Relaxed crystal structures

LaRhTe (P63/mmc), relaxed in r2SCAN:
{"group": "P6_3/mmc", "cell": {"a": 4.527, "c": 8.317}, "sites": [["La", "2a", 0, 0, 0], ["Rh", "2c", "1/3", "2/3", 0.25], ["Te", "2d", "1/3", "2/3", 0.75]]}

LaRh2 (Fd-3m), relaxed in r2SCAN:
{"group": "Fd-3m", "origin": 2, "cell": {"a": 7.651}, "sites": [["La", "8a", 0.125, 0.125, 0.125], ["Rh", "16d", 0.5, 0.5, 0.5]]}

La2Rh7 (R-3m), relaxed in r2SCAN:
{"group": "R-3m", "cell": {"a": 5.301, "c": 39.524}, "sites": [["La", "6c", 0, 0, 0.0503], ["La", "6c", 0, 0, 0.1466], ["Rh", "3b", 0, 0, 0.5], ["Rh", "6c", 0, 0, 0.2781], ["Rh", "6c", 0, 0, 0.3884], ["Rh", "9e", 0.5, 0, 0], ["Rh", "18h", 0.4999, 0.5001, 0.109]]}

LaRh5 (P6/mmm), relaxed in r2SCAN:
{"group": "P6/mmm", "cell": {"a": 5.266, "c": 4.312}, "sites": [["La", "1a", 0, 0, 0], ["Rh", "2c", "1/3", "2/3", 0], ["Rh", "3g", 0.5, 0, 0.5]]}

La2Rh17 (R-3m), relaxed in r2SCAN:
{"group": "R-3m", "cell": {"a": 8.985, "c": 13.058}, "sites": [["La", "6c", 0, 0, 0.3404], ["Rh", "6c", 0, 0, 0.099], ["Rh", "9d", 0.5, 0, 0.5], ["Rh", "18f", 0.2951, 0, 0], ["Rh", "18h", 0.5004, 0.4996, 0.1525]]}

LaRh2Te2 (P4/nmm), relaxed in r2SCAN:
{"group": "P4/nmm", "origin": 2, "cell": {"a": 4.724, "c": 9.976}, "sites": [["La", "2c", 0.25, 0.25, 0.2608], ["Te", "2a", 0.75, 0.25, 0], ["Rh", "2c", 0.25, 0.25, 0.8861], ["Rh", "2b", 0.75, 0.25, 0.5], ["Te", "2c", 0.25, 0.25, 0.6269]]}

LaRh2Te2 (I4/mmm), relaxed in r2SCAN:
{"group": "I4/mmm", "cell": {"a": 4.263, "c": 12.576}, "sites": [["La", "2a", 0, 0, 0], ["Rh", "4d", 0, 0.5, 0.25], ["Te", "4e", 0, 0, 0.3702]]}

LaRh4Te (P-6m2), relaxed in r2SCAN:
{"group": "P-6m2", "cell": {"a": 5.61, "c": 4.15}, "sites": [["La", "1a", 0, 0, 0], ["Te", "1c", "1/3", "2/3", 0], ["Rh", "1e", "2/3", "1/3", 0], ["Rh", "3k", 0.5066, 0.4934, 0.5]]}

LaRh3 (R-3m), relaxed in r2SCAN:
{"group": "R-3m", "cell": {"a": 5.318, "c": 26.57}, "sites": [["La", "3a", 0, 0, 0], ["La", "6c", 0, 0, 0.1383], ["Rh", "3b", 0, 0, 0.5], ["Rh", "6c", 0, 0, 0.3324], ["Rh", "18h", 0.4993, 0.5007, 0.0808]]}

La2Rh5Te3 (P-4m2), relaxed in r2SCAN:
{"group": "P-4m2", "cell": {"a": 4.462, "c": 10.583}, "sites": [["La", "2g", 0, 0.5, 0.2499], ["Te", "1a", 0, 0, 0], ["Rh", "1b", 0.5, 0.5, 0], ["Rh", "1c", 0.5, 0.5, 0.5], ["Rh", "1d", 0, 0, 0.5], ["Rh", "2g", 0, 0.5, 0.8792], ["Te", "2g", 0, 0.5, 0.637]]}
